Relaxed structures: P4/mmm TiAl(001) on P-3m1 PtTe2(0001)

9 cells of TiAl(001) on 5 of PtTe2(0001), with [110] along [11-20]; the film is strained by +1.9% and −2.0% in the plane and +0.2% along its normal. The learned potential PET-MAD placed the film on the substrate, for up to three pairs of terminations. DFT then relaxed up to 6 Å on each side of the interface, with the rest of the substrate held and the rest of the film rigid, and the same atoms of each slab alone.

The strained slab of P4/mmm TiAl(001) alone (27 Al and 27 Ti atoms), relaxed in r2SCAN+rVV10:
54
Lattice="4.0424 0 0 -2.0212 17.5042 0 0 0 23.04" pbc="T T F"
Ti 0.011 1.485 6.513
Ti 2.032 3.43 6.512
Ti 0.01 5.376 6.512
Ti 2.031 7.321 6.513
Ti 0.01 9.265 6.511
Ti 2.032 11.21 6.513
Ti 0.011 13.155 6.512
Ti 2.032 15.101 6.513
Ti 0.011 17.045 6.512
Al 2.032 1.486 8.452
Al 0.011 3.431 8.452
Al 2.032 5.375 8.452
Al 0.01 7.321 8.452
Al 2.032 9.265 8.452
Al 0.011 11.21 8.452
Al 2.032 13.155 8.452
Al 0.011 15.1 8.452
Al 2.032 17.045 8.452
Ti 0.011 1.486 10.504
Ti 2.032 3.431 10.504
Ti 0.01 5.376 10.504
Ti 2.032 7.321 10.504
Ti 0.011 9.266 10.505
Ti 2.032 11.21 10.504
Ti 0.011 13.155 10.504
Ti 2.032 15.1 10.504
Ti 0.011 17.045 10.504
Al 2.032 1.486 12.519
Al 0.011 3.431 12.519
Al 2.032 5.376 12.519
Al 0.011 7.321 12.519
Al 2.032 9.266 12.519
Al 0.011 11.211 12.519
Al 2.032 13.156 12.519
Al 0.011 15.1 12.519
Al 2.032 17.045 12.519
Ti 0.012 1.485 14.561
Ti 2.034 3.43 14.561
Ti 0.012 5.375 14.561
Ti 2.034 7.32 14.561
Ti 0.012 9.265 14.561
Ti 2.034 11.21 14.561
Ti 0.012 13.155 14.561
Ti 2.034 15.1 14.561
Ti 0.012 17.045 14.561
Al 2.033 1.486 16.483
Al 0.012 3.431 16.483
Al 2.033 5.376 16.483
Al 0.012 7.321 16.483
Al 2.033 9.266 16.483
Al 0.012 11.211 16.483
Al 2.033 13.156 16.483
Al 0.012 15.1 16.483
Al 2.033 17.045 16.483

The interface (27 Al, 15 Pt, 30 Te and 27 Ti atoms), relaxed in r2SCAN+rVV10:
99
Lattice="4.0424 0 0 -2.0212 17.5042 0 0 0 40.32" pbc="T T F"
Te 2.017 1.163 7.22
Te -0.004 4.663 7.22
Te 2.017 8.164 7.22
Te -0.004 11.665 7.22
Te 2.017 15.166 7.22
Pt 2.018 3.496 8.603
Pt -0.003 6.997 8.603
Pt 2.018 10.498 8.603
Pt -0.003 13.999 8.603
Pt 2.018 17.5 8.603
Te -0.004 2.33 9.961
Te 2.017 5.831 9.961
Te -0.004 9.332 9.961
Te 2.017 12.832 9.961
Te -0.004 16.333 9.961
Te 2.021 1.167 12.611
Te 0 4.668 12.611
Te 2.021 8.169 12.611
Te 0 11.669 12.611
Te 2.021 15.17 12.611
Pt 0 0 13.974
Pt 2.021 3.501 13.974
Pt 0 7.002 13.974
Pt 2.021 10.503 13.974
Pt 0 14.003 13.974
Te 0 2.334 15.336
Te 2.021 5.835 15.336
Te 0 9.336 15.336
Te 2.021 12.836 15.336
Te 0 16.337 15.336
Te 1.902 8.166 17.735
Te -0.021 11.71 17.831
Te 1.973 1.175 17.876
Te 0.047 4.673 17.861
Te 2.052 15.185 17.894
Pt -0.071 7.019 19.105
Pt 1.991 10.498 19.127
Pt 0.004 0.015 19.224
Pt 2.045 3.52 19.214
Pt -0.013 13.995 19.228
Te -0.086 9.305 20.502
Te -0.062 2.329 20.686
Te 2.101 5.887 20.689
Te 1.935 12.732 20.717
Te 0.121 16.274 20.724
Al 3.204 5.394 23.147
Al 1.202 7.346 23.119
Al -0.837 9.331 23.119
Al 1.148 11.326 23.128
Al 3.153 1.538 23.191
Al 1.133 3.46 23.189
Al -0.867 13.249 23.185
Al 1.17 15.178 23.155
Al -0.86 17.108 23.2
Ti -0.837 7.376 25.027
Ti 1.184 9.328 25.012
Ti -0.859 11.281 25.049
Ti 1.153 1.54 25.114
Ti 3.171 3.487 25.101
Ti 1.163 5.428 25.087
Ti 1.153 13.231 25.105
Ti -0.862 15.168 25.108
Ti 1.163 17.105 25.104
Al 3.184 5.447 27.149
Al 1.167 7.391 27.133
Al -0.854 9.325 27.13
Al 1.164 11.257 27.139
Al 3.179 1.546 27.166
Al 1.157 3.497 27.159
Al -0.862 13.21 27.155
Al 1.159 15.158 27.165
Al -0.863 17.107 27.166
Ti 1.161 1.547 29.177
Ti 3.183 3.492 29.177
Ti 1.161 5.437 29.177
Ti 3.183 7.382 29.177
Ti 1.161 9.326 29.177
Ti -0.86 11.271 29.177
Ti 1.161 13.216 29.177
Ti -0.86 15.161 29.177
Ti 1.161 17.106 29.177
Al 3.182 1.549 31.197
Al 1.16 3.494 31.197
Al 3.182 5.439 31.197
Al 1.16 7.384 31.197
Al -0.861 9.329 31.197
Al 1.16 11.274 31.197
Al -0.861 13.219 31.197
Al 1.16 15.164 31.197
Al -0.861 17.108 31.197
Ti 1.158 1.545 33.124
Ti 3.179 3.49 33.124
Ti 1.158 5.435 33.124
Ti 3.179 7.38 33.124
Ti 1.158 9.325 33.124
Ti -0.863 11.27 33.124
Ti 1.158 13.214 33.124
Ti -0.863 15.159 33.124
Ti 1.158 17.104 33.124

The strained slab of P4/mmm TiAl(001) alone (27 Al and 27 Ti atoms), relaxed in r2SCAN+rVV10:
54
Lattice="4.0424 0 0 -2.0212 17.5042 0 0 0 23.04" pbc="T T F"
Al 3.165 1.545 6.554
Al 1.143 3.49 6.553
Al 3.165 5.435 6.553
Al 1.143 7.38 6.553
Al -0.878 9.325 6.553
Al 1.143 11.269 6.553
Al -0.878 13.214 6.553
Al 1.143 15.158 6.553
Al -0.878 17.103 6.554
Ti 1.144 1.544 8.45
Ti 3.165 3.49 8.451
Ti 1.143 5.435 8.451
Ti 3.165 7.38 8.451
Ti 1.143 9.325 8.452
Ti -0.878 11.269 8.452
Ti 1.143 13.213 8.452
Ti -0.878 15.158 8.452
Ti 1.143 17.103 8.451
Al 3.165 1.544 10.517
Al 1.144 3.489 10.517
Al 3.165 5.434 10.518
Al 1.143 7.379 10.518
Al -0.878 9.324 10.518
Al 1.143 11.269 10.518
Al -0.878 13.214 10.518
Al 1.144 15.159 10.518
Al -0.878 17.104 10.517
Ti 1.144 1.544 12.537
Ti 3.165 3.489 12.537
Ti 1.144 5.434 12.537
Ti 3.165 7.379 12.537
Ti 1.144 9.324 12.537
Ti -0.877 11.269 12.537
Ti 1.144 13.214 12.537
Ti -0.877 15.159 12.537
Ti 1.144 17.104 12.537
Al 3.164 1.547 14.557
Al 1.143 3.492 14.557
Al 3.164 5.437 14.557
Al 1.143 7.381 14.557
Al -0.878 9.326 14.557
Al 1.143 11.271 14.557
Al -0.878 13.216 14.557
Al 1.143 15.161 14.557
Al -0.878 17.106 14.557
Ti 1.14 1.542 16.483
Ti 3.162 3.487 16.483
Ti 1.14 5.432 16.483
Ti 3.161 7.377 16.483
Ti 1.14 9.322 16.483
Ti -0.881 11.267 16.483
Ti 1.14 13.212 16.483
Ti -0.881 15.157 16.483
Ti 1.14 17.102 16.483
